Relaxed crystal structures

In8Mo12O47(CO) (P1), no spin, relaxed in r2SCAN:
{"group": "P1", "cell": {"a": 9.508, "b": 9.777, "c": 13.411, "alpha": 90.87, "beta": 90.44, "gamma": 89.47}, "sites": [["C", "1a", 0.1073, 0.2553, 0.4945], ["O", "1a", 0.1073, 0.1741, 0.4337], ["O", "1a", 0.3064, 0.4155, 0.0354], ["O", "1a", 0.7021, 0.5719, 0.9629], ["O", "1a", 0.1721, 0.9027, 0.4758], ["O", "1a", 0.8224, 0.0826, 0.5289], ["O", "1a", 0.1699, 0.5807, 0.5269], ["O", "1a", 0.83, 0.4191, 0.4715], ["O", "1a", 0.3355, 0.083, 0.9697], ["O", "1a", 0.6444, 0.9405, 0.0268], ["O", "1a", 0.1519, 0.8527, 0.0666], ["O", "1a", 0.8602, 0.134, 0.9596], ["O", "1a", 0.3613, 0.3756, 0.4435], ["O", "1a", 0.6338, 0.6213, 0.5476], ["O", "1a", 0.3639, 0.1268, 0.5576], ["O", "1a", 0.6383, 0.8734, 0.4388], ["O", "1a", 0.1046, 0.6149, 0.9433], ["O", "1a", 0.9014, 0.3752, 0.085], ["O", "1a", 0.1007, 0.1472, 0.0906], ["O", "1a", 0.9233, 0.846, 0.924], ["O", "1a", 0.4137, 0.6819, 0.4063], ["O", "1a", 0.5792, 0.3256, 0.5904], ["O", "1a", 0.4316, 0.8305, 0.5917], ["O", "1a", 0.5721, 0.1717, 0.4071], ["O", "1a", 0.0806, 0.3153, 0.9155], ["O", "1a", 0.9101, 0.6875, 0.103], ["O", "1a", 0.5848, 0.1078, 0.8542], ["O", "1a", 0.0615, 0.426, 0.3356], ["O", "1a", 0.9203, 0.5943, 0.6478], ["O", "1a", 0.0745, 0.0854, 0.6487], ["O", "1a", 0.928, 0.9256, 0.3444], ["O", "1a", 0.4203, 0.5972, 0.8804], ["O", "1a", 0.5818, 0.4008, 0.1231], ["O", "1a", 0.3736, 0.2086, 0.1781], ["O", "1a", 0.6335, 0.7959, 0.8366], ["O", "1a", 0.1281, 0.7083, 0.3196], ["O", "1a", 0.8611, 0.2915, 0.679], ["O", "1a", 0.1399, 0.7886, 0.6778], ["O", "1a", 0.8434, 0.2213, 0.315], ["O", "1a", 0.3626, 0.2979, 0.8257], ["O", "1a", 0.5953, 0.7098, 0.1505], ["O", "1a", 0.3416, 0.4905, 0.2413], ["O", "1a", 0.6546, 0.521, 0.7555], ["O", "1a", 0.2075, 0.9794, 0.2696], ["O", "1a", 0.8169, 0.0099, 0.7375], ["O", "1a", 0.1836, 0.5103, 0.7366], ["O", "1a", 0.7838, 0.5079, 0.2708], ["O", "1a", 0.3284, 0.0121, 0.7626], ["O", "1a", 0.6454, 0.9822, 0.24], ["Mo", "1a", 0.9866, 0.2431, 0.0146], ["Mo", "1a", 0.0234, 0.7499, 0.0099], ["Mo", "1a", 0.5306, 0.752, 0.4955], ["Mo", "1a", 0.4681, 0.2502, 0.5], ["Mo", "1a", 0.4003, 0.3792, 0.1454], ["Mo", "1a", 0.6012, 0.6215, 0.8583], ["Mo", "1a", 0.109, 0.8824, 0.3527], ["Mo", "1a", 0.8921, 0.1175, 0.6486], ["Mo", "1a", 0.1042, 0.6167, 0.6469], ["Mo", "1a", 0.8799, 0.3936, 0.3469], ["Mo", "1a", 0.4004, 0.1251, 0.8526], ["Mo", "1a", 0.5788, 0.8872, 0.1398], ["In", "1a", 0.2929, 0.0128, 0.1221], ["In", "1a", 0.7514, 0.9726, 0.8851], ["In", "1a", 0.245, 0.5402, 0.3781], ["In", "1a", 0.7491, 0.4625, 0.6189], ["In", "1a", 0.2531, 0.958, 0.6203], ["In", "1a", 0.7485, 0.0428, 0.3779], ["In", "1a", 0.2422, 0.4618, 0.8856], ["In", "1a", 0.7508, 0.5374, 0.1162]]}
